Relaxed structures from a DFT study of Rh(CH3C(CH2)CH3)(CO)2 adsorbed on Al/Rh-terminated RhAl(110)

They can include metastable forms and reference structures, such as a clean host or a free molecule. Learned potentials proposed many of the starting structures, and made any amorphous part.

A slab (Al32C6H8O2Rh33), relaxed in rev-vdW-DF2 with the first 32 atoms held:
81
Lattice="10.3569 0 0 -3.4523 9.7646 0 0 0 25" pbc="T T F"
Rh 0.863 1.221 6
Al 3.452 1.221 6
Rh 6.042 1.221 6
Al 8.631 1.221 6
Al 0 3.662 6
Rh 2.589 3.662 6
Al 5.178 3.662 6
Rh 7.768 3.662 6
Rh -0.863 6.103 6
Al 1.726 6.103 6
Rh 4.315 6.103 6
Al 6.905 6.103 6
Al -1.726 8.544 6
Rh 0.863 8.544 6
Al 3.452 8.544 6
Rh 6.042 8.544 6
Al 0 0 8.114
Rh 2.589 0 8.114
Al 5.178 0 8.114
Rh 7.768 0 8.114
Rh -0.863 2.441 8.114
Al 1.726 2.441 8.114
Rh 4.315 2.441 8.114
Al 6.905 2.441 8.114
Al -1.726 4.882 8.114
Rh 0.863 4.882 8.114
Al 3.452 4.882 8.114
Rh 6.042 4.882 8.114
Rh -2.589 7.324 8.114
Al 0 7.324 8.114
Rh 2.589 7.324 8.114
Al 5.179 7.324 8.114
Rh 0.863 1.222 10.187
Al 3.453 1.236 10.24
Rh 6.04 1.219 10.172
Al 8.63 1.205 10.239
Rh 2.542 3.696 10.222
Al 5.164 3.656 10.239
Rh 7.764 3.657 10.184
Rh -0.866 6.099 10.201
Rh 4.317 6.103 10.187
Rh 0.865 8.547 10.186
Rh 6.089 8.511 10.221
Al 3.466 8.55 10.24
Al -0.011 3.654 10.256
Al 1.729 6.119 10.26
Al 6.9 6.09 10.256
Al -1.712 8.552 10.259
Rh 2.599 0.043 12.245
Rh 4.308 2.445 12.242
Rh 9.485 2.411 12.249
Rh 6.015 4.865 12.249
Rh 2.626 7.347 12.246
Rh 4.32 9.759 12.242
Al 8.579 4.81 12.345
Al 0.052 7.397 12.347
Al 10.344 0.013 12.433
Al 6.873 2.398 12.415
Rh 0.883 4.893 12.405
Al 3.467 4.875 12.434
Rh -2.586 7.348 12.403
Al 5.201 0.033 12.459
Al 1.734 2.446 12.455
Al 5.179 7.333 12.455
Rh -0.905 6.046 14.239
C 0.903 5.114 14.441
C -2.377 7.451 14.437
H 8.745 2.749 14.908
H 6.557 4.321 14.901
O 1.655 4.904 15.325
O -2.817 8.098 15.32
C 8.982 3.215 15.885
C 6.919 4.693 15.88
H -0.288 3.19 16.027
C 8.413 4.6 15.997
H 6.545 5.714 16.024
C -1.187 5.657 16.475
H 8.513 2.57 16.649
H 6.456 4.04 16.641
H -0.172 5.481 16.834
H -1.68 6.562 16.831

A slab (Al32C6H8O2Rh33), relaxed in rev-vdW-DF2 with the first 32 atoms held:
81
Lattice="10.3569 0 0 -3.4523 9.7646 0 0 0 25" pbc="T T F"
Rh 0.863 1.221 6
Al 3.452 1.221 6
Rh 6.042 1.221 6
Al 8.631 1.221 6
Al 0 3.662 6
Rh 2.589 3.662 6
Al 5.178 3.662 6
Rh 7.768 3.662 6
Rh -0.863 6.103 6
Al 1.726 6.103 6
Rh 4.315 6.103 6
Al 6.905 6.103 6
Al -1.726 8.544 6
Rh 0.863 8.544 6
Al 3.452 8.544 6
Rh 6.042 8.544 6
Al 0 0 8.114
Rh 2.589 0 8.114
Al 5.178 0 8.114
Rh 7.768 0 8.114
Rh -0.863 2.441 8.114
Al 1.726 2.441 8.114
Rh 4.315 2.441 8.114
Al 6.905 2.441 8.114
Al -1.726 4.882 8.114
Rh 0.863 4.882 8.114
Al 3.452 4.882 8.114
Rh 6.042 4.882 8.114
Rh -2.589 7.324 8.114
Al 0 7.324 8.114
Rh 2.589 7.324 8.114
Al 5.179 7.324 8.114
Rh 0.832 1.239 10.209
Al 3.453 1.225 10.234
Rh 6.065 1.2 10.199
Rh 7.798 3.645 10.203
Rh 2.582 3.666 10.181
Al 5.178 3.663 10.24
Rh -0.858 6.102 10.179
Al 1.726 6.103 10.249
Rh 4.309 6.109 10.183
Al 6.9 6.102 10.234
Al -1.726 8.543 10.234
Rh 0.864 8.54 10.18
Rh 6.012 8.568 10.207
Al 8.626 1.224 10.288
Al 0.006 3.675 10.261
Al 3.441 8.533 10.26
Rh 2.608 0.006 12.231
Rh 4.303 2.449 12.24
Rh 6.032 4.892 12.241
Rh 7.767 7.303 12.23
Rh 0.863 4.895 12.259
Rh 2.578 7.319 12.26
Al 5.145 0.011 12.423
Al 1.74 2.449 12.409
Rh -0.886 2.503 12.425
Al 6.848 2.481 12.399
Al 3.455 4.883 12.445
Al 8.609 4.915 12.426
Al -0.009 7.328 12.427
Al 5.179 7.31 12.424
Al -3.394 9.721 12.36
Rh 4.247 9.763 12.418
C 7.612 0.024 14.455
Rh 9.515 0.62 14.503
C -0.921 2.62 14.466
H -1.298 9.585 15.179
O -1.065 3.419 15.323
O 3.389 9.671 15.344
H 2.187 1.531 15.685
H 7.071 8.172 15.652
C 1.89 0.516 15.991
C 6.593 9.036 16.126
C 0.427 0.44 16.362
H 5.698 8.82 16.716
H 2.502 0.257 16.874
H 0.293 2.426 17.236
C -0.001 1.391 17.453
H 9.271 1.365 17.622
H 0.498 1.096 18.394

A slab (Al32C6H8O2Rh33), relaxed in rev-vdW-DF2 with the first 32 atoms held:
81
Lattice="10.3569 0 0 -3.4523 9.7646 0 0 0 25" pbc="T T F"
Rh 0.863 1.221 6
Al 3.452 1.221 6
Rh 6.042 1.221 6
Al 8.631 1.221 6
Al 0 3.662 6
Rh 2.589 3.662 6
Al 5.178 3.662 6
Rh 7.768 3.662 6
Rh -0.863 6.103 6
Al 1.726 6.103 6
Rh 4.315 6.103 6
Al 6.905 6.103 6
Al -1.726 8.544 6
Rh 0.863 8.544 6
Al 3.452 8.544 6
Rh 6.042 8.544 6
Al 0 0 8.114
Rh 2.589 0 8.114
Al 5.178 0 8.114
Rh 7.768 0 8.114
Rh -0.863 2.441 8.114
Al 1.726 2.441 8.114
Rh 4.315 2.441 8.114
Al 6.905 2.441 8.114
Al -1.726 4.882 8.114
Rh 0.863 4.882 8.114
Al 3.452 4.882 8.114
Rh 6.042 4.882 8.114
Rh -2.589 7.324 8.114
Al 0 7.324 8.114
Rh 2.589 7.324 8.114
Al 5.179 7.324 8.114
Rh 0.861 1.22 10.186
Al 3.453 1.236 10.238
Rh 6.042 1.221 10.176
Al 8.628 1.204 10.239
Rh 2.54 3.694 10.221
Al 5.163 3.653 10.24
Rh 7.767 3.661 10.19
Rh -0.859 6.109 10.21
Rh 4.315 6.099 10.185
Rh 6.088 8.51 10.221
Rh 0.868 8.552 10.18
Al 3.467 8.551 10.236
Al -0.016 3.654 10.259
Al 1.731 6.114 10.252
Al 6.901 6.085 10.257
Al -1.717 8.554 10.252
Rh 2.592 0.031 12.242
Rh 4.308 2.443 12.244
Rh 9.481 2.397 12.242
Rh 6.003 4.856 12.241
Rh 2.617 7.338 12.236
Rh 4.319 9.758 12.243
Al 0.058 7.408 12.323
Al 5.206 0.038 12.445
Al 1.743 2.424 12.438
Rh 0.853 4.835 12.413
Al 8.584 4.816 12.367
Al 5.154 7.332 12.435
Rh 7.727 7.3 12.405
Al 6.881 2.408 12.455
Al 3.444 4.87 12.461
Al 6.893 9.756 12.456
Rh -0.771 6.275 14.247
C 0.467 4.649 14.392
C 7.653 6.929 14.406
H 1.317 7.858 15.174
H -0.599 9.447 15.169
O 0.643 3.93 15.311
O 6.845 6.88 15.264
C 0.699 7.159 15.745
H -2.101 9.05 16.054
C -1.004 8.981 16.081
H 1.224 6.311 16.185
C -0.523 7.564 16.26
H -0.665 9.581 16.945
H -2.259 6.774 17.296
H -0.797 5.751 17.425
C -1.164 6.785 17.38
H -0.917 7.277 18.338

A slab (Al32C6H8O2Rh33), relaxed in rev-vdW-DF2 with the first 32 atoms held:
81
Lattice="10.3569 0 0 -3.4523 9.7646 0 0 0 25" pbc="T T F"
Rh 0.863 1.221 6
Al 3.452 1.221 6
Rh 6.042 1.221 6
Al 8.631 1.221 6
Al 0 3.662 6
Rh 2.589 3.662 6
Al 5.178 3.662 6
Rh 7.768 3.662 6
Rh -0.863 6.103 6
Al 1.726 6.103 6
Rh 4.315 6.103 6
Al 6.905 6.103 6
Al -1.726 8.544 6
Rh 0.863 8.544 6
Al 3.452 8.544 6
Rh 6.042 8.544 6
Al 0 0 8.114
Rh 2.589 0 8.114
Al 5.178 0 8.114
Rh 7.768 0 8.114
Rh -0.863 2.441 8.114
Al 1.726 2.441 8.114
Rh 4.315 2.441 8.114
Al 6.905 2.441 8.114
Al -1.726 4.882 8.114
Rh 0.863 4.882 8.114
Al 3.452 4.882 8.114
Rh 6.042 4.882 8.114
Rh -2.589 7.324 8.114
Al 0 7.324 8.114
Rh 2.589 7.324 8.114
Al 5.179 7.324 8.114
Rh 0.893 1.204 10.204
Rh 6.034 1.225 10.181
Al 8.631 1.222 10.24
Al -0.004 3.66 10.234
Rh 2.595 3.661 10.179
Al 5.179 3.662 10.249
Rh 7.762 3.667 10.182
Rh -0.892 6.126 10.207
Al 1.726 6.101 10.234
Rh 4.317 6.099 10.18
Al 3.453 8.549 10.233
Rh 6.065 8.524 10.199
Rh 0.832 8.562 10.208
Al 3.458 1.233 10.261
Al 6.893 6.092 10.26
Al -1.731 8.547 10.288
Rh 7.755 0.008 12.24
Rh 9.484 2.451 12.241
Rh 0.863 4.862 12.23
Rh 2.608 7.329 12.231
Rh 4.316 2.454 12.259
Rh 6.03 4.878 12.26
Al 5.192 0.008 12.408
Al 10.3 0.039 12.399
Rh 2.568 0.061 12.426
Al 6.908 2.442 12.445
Al 1.704 2.473 12.427
Al 3.444 4.886 12.426
Al 8.631 4.868 12.423
Al 0.058 7.278 12.357
Al 5.145 7.334 12.423
Rh 7.7 7.322 12.418
C 2.529 0.174 14.466
C 7.616 7.342 14.455
Rh -0.838 7.94 14.502
H 2.153 7.09 15.153
O 2.375 0.97 15.325
O 6.847 7.22 15.346
H 2.223 8.804 15.645
H 0.143 5.719 15.66
C 1.91 7.796 15.962
C -0.314 6.596 16.13
C 0.449 7.752 16.348
H -1.207 6.403 16.729
H 2.526 7.533 16.841
H 0.364 9.748 17.207
C 0.055 8.72 17.437
H -1.027 8.715 17.624
H 0.564 8.425 18.372
